Relaxed structures from a DFT study of these cases:
- the reaction Al* + F* + H(Me2amd)(g) → Al(Me2amd)* + HF(g) (Me2amd = N,N'-dimethylacetamidinate) at a top Al atom (originally bonded to 5 F) on α-AlF3(11-20)
- the reaction Al(Me2amd)* + 2 F* → Al vacancy + AlF2(Me2amd)(g) (Me2amd = N,N'-dimethylacetamidinate) at a top Al atom (originally bonded to 5 F) on α-AlF3(11-20)
- the reaction Al* + 3 F* → Al vacancy + AlF3(g) at a top Al atom (originally bonded to 5 F) on α-AlF3(11-20)
- the reaction Al* + 3 F* + H(Me2amd)(g) → Al vacancy + AlF2(Me2amd)(g) + HF(g) (Me2amd = N,N'-dimethylacetamidinate) at a top Al atom (originally bonded to 5 F) on α-AlF3(11-20)
- the vacancy left by removing a top Al atom (originally bonded to 5 F) and 3 F on α-AlF3(11-20)
- the etch reaction AlF3(s) + H(Me2amd)(g) → AlF2(Me2amd)(g) + HF(g) (Me2amd = N,N'-dimethylacetamidinate) of bulk AlF3 (R-3c)
- a top Al atom (originally bonded to 5 F) carrying 1 Me2amd (the surface has 1 F fewer; Me2amd = N,N'-dimethylacetamidinate) on α-AlF3(11-20)

They can include metastable forms and reference structures, such as a clean host or a free molecule. Learned potentials proposed many of the starting structures, and made any amorphous part.

A slab (Al32C4F95H9N2), relaxed in r2SCAN+rVV10 with the first 20 atoms held:
142
Lattice="11.8504 0 0 4.3882 11.694 0 0 0 30" pbc="T T F"
F 0.965 1.328 6.005
F 8.915 1.521 6.021
F 5.028 4.251 6.005
F 12.96 4.435 6.013
F 9.062 7.156 6.022
F 5.164 7.356 6.008
F 13.143 10.1 6.006
F 9.213 10.267 6
F 6.961 2.878 6.901
F 11.018 5.801 6.902
F 15.077 8.724 6.902
F 7.287 11.648 6.902
Al 1.901 1.391 7.354
Al 7.961 1.445 7.357
Al 5.964 4.315 7.354
Al 12.016 4.366 7.356
Al 10.017 7.234 7.358
Al 4.225 7.288 7.354
Al 8.283 10.21 7.353
Al 14.081 10.161 7.354
F 12.882 2.876 7.974
F 5.096 5.802 7.972
F 9.156 8.726 7.972
F 13.211 11.648 7.974
F 6.496 0.766 8.135
F 3.369 2.065 8.125
F 10.554 3.691 8.139
F 7.426 4.989 8.142
F 2.758 6.608 8.11
F 11.483 7.917 8.128
F 6.826 9.532 8.148
F 15.545 10.843 8.126
F 12.605 5.261 8.745
F 1.315 0.501 8.758
F 8.547 2.332 8.766
F 5.384 3.42 8.757
F 9.433 6.351 8.768
F 4.808 8.184 8.752
F 13.493 9.274 8.758
F 8.873 11.101 8.757
F 10.854 1.418 9.241
F 3.075 4.337 9.206
F 7.115 7.255 9.248
F 11.181 10.188 9.239
Al 2.186 5.827 9.649
Al 3.955 2.855 9.658
Al 9.974 2.911 9.675
Al 8.01 5.774 9.678
Al 6.223 8.741 9.682
Al 12.07 8.694 9.662
Al 16.129 11.621 9.661
Al 10.294 11.676 9.665
F 4.927 1.415 10.122
F 8.993 4.342 10.133
F 13.049 7.262 10.114
F 5.255 10.189 10.127
F 3.592 6.448 10.545
F 7.305 0.607 10.59
F 2.547 2.223 10.565
F 11.374 3.524 10.596
F 6.62 5.135 10.601
F 10.664 8.081 10.581
F 7.639 9.359 10.59
F 14.719 10.999 10.568
F 13.418 4.961 11.098
F 0.509 0.767 11.153
F 9.341 2.074 11.164
F 4.573 3.683 11.152
F 8.629 6.62 11.168
F 5.58 7.908 11.154
F 12.679 9.541 11.152
F 9.668 10.842 11.161
F 6.95 2.87 11.642
F 10.999 5.798 11.575
F 15.053 8.718 11.589
F 7.275 11.632 11.604
Al 1.922 1.393 12.043
Al 14.098 10.152 12.044
Al 7.94 1.44 12.067
Al 5.968 4.314 12.083
Al 12.033 4.4 12.065
Al 10.054 7.235 12.062
Al 4.153 7.26 12.08
Al 8.264 10.204 12.063
F 12.906 2.884 12.498
F 5.095 5.799 12.491
F 9.174 8.731 12.507
F 13.222 11.649 12.488
F 2.742 6.653 12.926
F 6.544 0.846 13.019
F 3.36 1.919 12.964
F 10.62 3.798 13.006
F 7.386 4.872 13.032
F 11.484 7.796 12.987
F 6.86 9.626 12.992
F 15.52 10.734 12.964
F 12.607 5.26 13.494
F 1.342 0.604 13.59
F 8.53 2.215 13.612
F 5.376 3.529 13.611
F 9.462 6.464 13.604
F 4.774 8.112 13.554
F 13.524 9.406 13.594
F 8.85 11.003 13.611
F 3.059 4.285 13.746
F 10.863 1.412 13.753
F 7.09 7.232 13.795
F 11.206 10.176 13.846
Al 3.885 2.855 14.363
Al 9.994 2.894 14.366
Al 8.019 5.785 14.398
Al 6.224 8.725 14.368
Al 12.111 8.656 14.383
Al 16.122 11.616 14.352
Al 10.305 11.656 14.398
Al 2.278 5.763 14.518
F 4.948 1.465 14.827
F 9.022 4.334 14.828
F 5.245 10.181 14.823
F 13.209 7.325 14.865
F 3.733 6.224 15.254
H 2.989 0.585 15.6
F 11.164 8.518 15.73
F 7.169 8.852 15.716
N 2.776 2.67 15.843
F 10.821 2.86 15.8
F 15.302 11.641 15.783
F 7.28 5.806 15.866
F 11.061 11.674 15.86
N 13.415 4.706 15.989
H 11.786 6.024 16.035
C 2.755 1.294 16.391
C 1.956 3.553 16.491
C 12.363 5.423 16.733
H 1.762 1.035 16.757
H 3.48 1.138 17.194
H 11.669 4.738 17.21
H 12.785 6.106 17.475
H 12.364 2.67 17.83
C 1.488 3.164 17.869
H 2.194 2.492 18.347
H 13.238 4.049 18.49

A slab (Al32C4F95H9N2), relaxed in r2SCAN+rVV10 with the first 20 atoms held:
142
Lattice="11.8504 0 0 4.3882 11.694 0 0 0 30" pbc="T T F"
F 0.965 1.328 6.005
F 8.915 1.521 6.021
F 5.028 4.251 6.005
F 12.96 4.435 6.013
F 9.062 7.156 6.022
F 5.164 7.356 6.008
F 13.143 10.1 6.006
F 9.213 10.267 6
F 6.961 2.878 6.901
F 11.018 5.801 6.902
F 15.077 8.724 6.902
F 7.287 11.648 6.902
Al 1.901 1.391 7.354
Al 7.961 1.445 7.357
Al 5.964 4.315 7.354
Al 12.016 4.366 7.356
Al 10.017 7.234 7.358
Al 4.225 7.288 7.354
Al 8.283 10.21 7.353
Al 14.081 10.161 7.354
F 12.884 2.876 7.974
F 5.096 5.802 7.972
F 9.156 8.726 7.972
F 13.211 11.648 7.974
F 6.496 0.766 8.136
F 3.372 2.066 8.119
F 10.556 3.693 8.142
F 7.426 4.988 8.141
F 2.756 6.607 8.107
F 11.482 7.916 8.132
F 6.826 9.533 8.147
F 15.543 10.842 8.128
F 12.603 5.26 8.749
F 4.81 8.185 8.748
F 1.314 0.499 8.757
F 8.552 2.332 8.766
F 5.386 3.42 8.757
F 9.435 6.35 8.768
F 13.492 9.276 8.761
F 8.873 11.1 8.757
F 10.858 1.421 9.241
F 3.074 4.337 9.204
F 7.121 7.257 9.245
F 11.181 10.187 9.241
Al 14.034 5.827 9.648
Al 3.955 2.855 9.651
Al 9.98 2.914 9.68
Al 8.01 5.772 9.676
Al 6.224 8.741 9.679
Al 12.069 8.694 9.666
Al 16.126 11.62 9.66
Al 10.294 11.676 9.666
F 4.926 1.415 10.121
F 8.992 4.341 10.135
F 13.049 7.262 10.115
F 5.252 10.188 10.127
F 3.593 6.451 10.535
F 7.304 0.609 10.591
F 2.544 2.223 10.552
F 11.376 3.538 10.604
F 6.615 5.14 10.597
F 10.665 8.078 10.589
F 7.636 9.36 10.592
F 14.718 11.007 10.579
F 0.508 0.766 11.147
F 4.568 3.683 11.148
F 13.426 4.966 11.109
F 5.58 7.9 11.14
F 9.346 2.071 11.165
F 8.635 6.612 11.168
F 12.675 9.54 11.158
F 9.67 10.841 11.162
F 6.956 2.876 11.627
F 11.029 5.812 11.614
F 15.05 8.728 11.583
F 7.282 11.636 11.591
Al 1.924 1.391 12.027
Al 7.94 1.447 12.065
Al 5.963 4.312 12.078
Al 12.051 4.403 12.088
Al 10.047 7.236 12.07
Al 4.148 7.264 12.067
Al 8.263 10.207 12.063
Al 14.091 10.155 12.052
F 12.912 2.875 12.494
F 5.085 5.797 12.489
F 9.162 8.731 12.509
F 13.206 11.649 12.496
F 3.36 1.933 12.947
F 2.727 6.662 12.907
F 6.534 0.868 13.016
F 10.616 3.809 12.995
F 7.377 4.876 13.024
F 11.455 7.809 13.011
F 6.861 9.64 13.001
F 15.494 10.745 12.997
F 4.774 8.145 13.508
F 1.343 0.594 13.561
F 8.534 2.225 13.608
F 5.39 3.494 13.599
F 12.66 5.179 13.557
F 9.443 6.467 13.611
F 13.517 9.397 13.604
F 8.849 11.017 13.608
F 10.852 1.417 13.769
F 3.145 4.336 13.798
F 7.074 7.234 13.791
F 11.188 10.179 13.834
Al 3.88 2.84 14.36
Al 9.998 2.918 14.362
Al 7.997 5.785 14.396
Al 6.208 8.725 14.364
Al 12.098 8.667 14.396
Al 16.138 11.637 14.364
Al 10.31 11.666 14.392
Al 2.338 5.805 14.541
F 8.997 4.335 14.827
F 13.132 7.28 14.843
F 5.228 10.177 14.823
F 4.928 1.456 14.851
F 3.765 6.447 15.201
H 2.948 0.548 15.474
F 7.144 8.842 15.719
F 6.725 0.022 15.828
N 2.666 2.621 15.761
F 10.885 2.961 15.756
F 11.244 8.631 15.807
F 11.053 0.06 15.857
F 7.236 5.795 15.854
N 1.871 4.812 16.147
C 2.571 1.224 16.235
H 1.539 0.936 16.439
C 1.965 3.542 16.487
H 13.658 6.738 16.966
H 3.152 1.052 17.144
H 12.159 5.837 17.192
C 13.249 5.756 17.181
H 12.447 2.247 17.473
C 1.295 3.04 17.735
H 12.57 3.807 18.233
H 13.604 5.481 18.171
H 2.025 2.624 18.433
